Relaxed crystal structures

MnFeP2 (Pmc21), relaxed in r2SCAN:
{"group": "Pmc2_1", "cell": {"a": 3.168, "b": 5.793, "c": 5.163}, "sites": [["Mn", "2a", 0, 0.0459, 0], ["Fe", "2b", 0.5, 0.4452, -0.0046], ["P", "2a", 0, 0.3271, 0.6897], ["P", "2b", 0.5, 0.1858, 0.3104]]}

MnFePt2 (P4/mmm), relaxed in r2SCAN:
{"group": "P4/mmm", "cell": {"a": 2.79, "c": 7.347}, "sites": [["Mn", "1a", 0, 0, 0], ["Fe", "1b", 0, 0, 0.5], ["Pt", "2h", 0.5, 0.5, 0.2544]]}

LaMnSb2 (P4/nmm), relaxed in r2SCAN:
{"group": "P4/nmm", "origin": 2, "cell": {"a": 4.371, "c": 11.211}, "sites": [["Mn", "2a", 0.75, 0.25, 0], ["Sb", "2b", 0.75, 0.25, 0.5], ["La", "2c", 0.25, 0.25, 0.7282], ["Sb", "2c", 0.25, 0.25, 0.16]]}

VMnIr2 (P4/mmm), relaxed in r2SCAN:
{"group": "P4/mmm", "cell": {"a": 2.782, "c": 7.136}, "sites": [["Mn", "1a", 0, 0, 0], ["V", "1b", 0, 0, 0.5], ["Ir", "2h", 0.5, 0.5, 0.2586]]}

Na2MnN (P4/nmm), relaxed in r2SCAN:
{"group": "P4/nmm", "origin": 2, "cell": {"a": 3.772, "c": 14.108}, "sites": [["Mn", "2a", 0.75, 0.25, 0], ["N", "2c", 0.25, 0.25, -0.0369], ["Na", "2c", 0.25, 0.25, 0.7921], ["Na", "2c", 0.25, 0.25, 0.4023]]}

Na2MnP (P4/nmm), relaxed in r2SCAN:
{"group": "P4/nmm", "origin": 2, "cell": {"a": 4.047, "c": 23.022}, "sites": [["Mn", "4f", 0.75, 0.25, 0.1483], ["P", "2c", 0.25, 0.25, 0.2091], ["P", "2c", 0.25, 0.25, 0.9121], ["Na", "2c", 0.25, 0.25, 0.0418], ["Na", "2c", 0.25, 0.25, 0.7461], ["Na", "2c", 0.25, 0.25, 0.3453], ["Na", "2c", 0.25, 0.25, 0.553]]}

Na2MnP (Cmcm), relaxed in r2SCAN:
{"group": "Cmcm", "cell": {"a": 8.845, "b": 7.188, "c": 5.396}, "sites": [["Mn", "4b", 0, 0.5, 0], ["P", "4c", 0, 0.2352, 0.25], ["Na", "8g", 0.1706, 0.8614, 0.25]]}

Na2MnP (Cmcm), relaxed in r2SCAN:
{"group": "Cmcm", "cell": {"a": 4.033, "b": 47.568, "c": 4.042}, "sites": [["Mn", "4c", 0, 0.8219, 0.25], ["Mn", "4c", 0, 0.6781, 0.25], ["P", "4c", 0, 0.3513, 0.25], ["P", "4c", 0, 0.2074, 0.25], ["Na", "4c", 0, 0.2702, 0.25], ["Na", "4c", 0, 0.1268, 0.25], ["Na", "4c", 0, 0.4172, 0.25], ["Na", "4c", 0, 0.0327, 0.25]]}
